Relaxed structures from a DFT study of anatase TiO2 with 2 Al for Ti and 1 O vacancy in 8 formula units; lowest arrangement found, (101) film at 0% biaxial strain

They can include metastable forms, forms that only their symmetry keeps from distorting, and reference structures, such as a clean host or a free molecule. Many lattices were held, and may come from another functional. Learned potentials proposed many of the starting structures, and made any amorphous part.

A crystal, started in the anatase structure (Al2Ti6O15), relaxed in PBEsol while clamped as a (101) film:
{"group": "P-1", "cell": {"a": 4.95, "b": 5.057, "c": 10.265, "alpha": 79.14, "beta": 83.5, "gamma": 86.46}, "sites": [["Al", "2i", 0.4122, 0.8876, 0.6328], ["O", "1g", 0, 0.5, 0.5], ["O", "2i", 0.0233, 0.1837, 0.0563], ["O", "2i", 0.0245, 0.5796, 0.1957], ["O", "2i", 0.0963, 0.0317, 0.6965], ["O", "2i", 0.3567, 0.8615, 0.4611], ["O", "2i", 0.445, 0.439, 0.3012], ["O", "2i", 0.4573, 0.3234, 0.9464], ["O", "2i", 0.4687, 0.0281, 0.2046], ["Ti", "2i", 0.1724, 0.6936, 0.3555], ["Ti", "2i", 0.1869, 0.124, 0.8757], ["Ti", "2i", 0.3153, 0.367, 0.1245]]}

A crystal, started in the anatase structure (Al2Ti6O15), relaxed in r2SCAN+rVV10 while clamped as a (101) film:
{"group": "P-1", "cell": {"a": 4.927, "b": 5.015, "c": 10.292, "alpha": 78.33, "beta": 83.49, "gamma": 86.43}, "sites": [["Al", "2i", 0.4128, 0.8846, 0.6322], ["O", "1g", 0, 0.5, 0.5], ["O", "2i", 0.0161, 0.5801, 0.1981], ["O", "2i", 0.0175, 0.19, 0.054], ["O", "2i", 0.0981, 0.0237, 0.6975], ["O", "2i", 0.357, 0.8615, 0.4621], ["O", "2i", 0.4457, 0.4431, 0.2995], ["O", "2i", 0.4605, 0.0269, 0.2075], ["O", "2i", 0.4662, 0.3142, 0.9498], ["Ti", "2i", 0.1723, 0.6989, 0.3548], ["Ti", "2i", 0.1937, 0.1204, 0.8759], ["Ti", "2i", 0.3092, 0.3709, 0.1247]]}

A crystal, started in the anatase structure (Al2Ti6O15), relaxed in LDA while clamped as a (101) film:
{"group": "P-1", "cell": {"a": 4.888, "b": 4.971, "c": 10.212, "alpha": 78.02, "beta": 83.19, "gamma": 86.94}, "sites": [["Al", "2i", 0.4121, 0.8839, 0.633], ["O", "1g", 0, 0.5, 0.5], ["O", "2i", 0.014, 0.5769, 0.1981], ["O", "2i", 0.0181, 0.1899, 0.0534], ["O", "2i", 0.0982, 0.0254, 0.7], ["O", "2i", 0.3544, 0.8597, 0.4631], ["O", "2i", 0.4446, 0.4441, 0.297], ["O", "2i", 0.4571, 0.0225, 0.2083], ["O", "2i", 0.4687, 0.3129, 0.9504], ["Ti", "2i", 0.1731, 0.7001, 0.3525], ["Ti", "2i", 0.1958, 0.1234, 0.8756], ["Ti", "2i", 0.3073, 0.3686, 0.125]]}
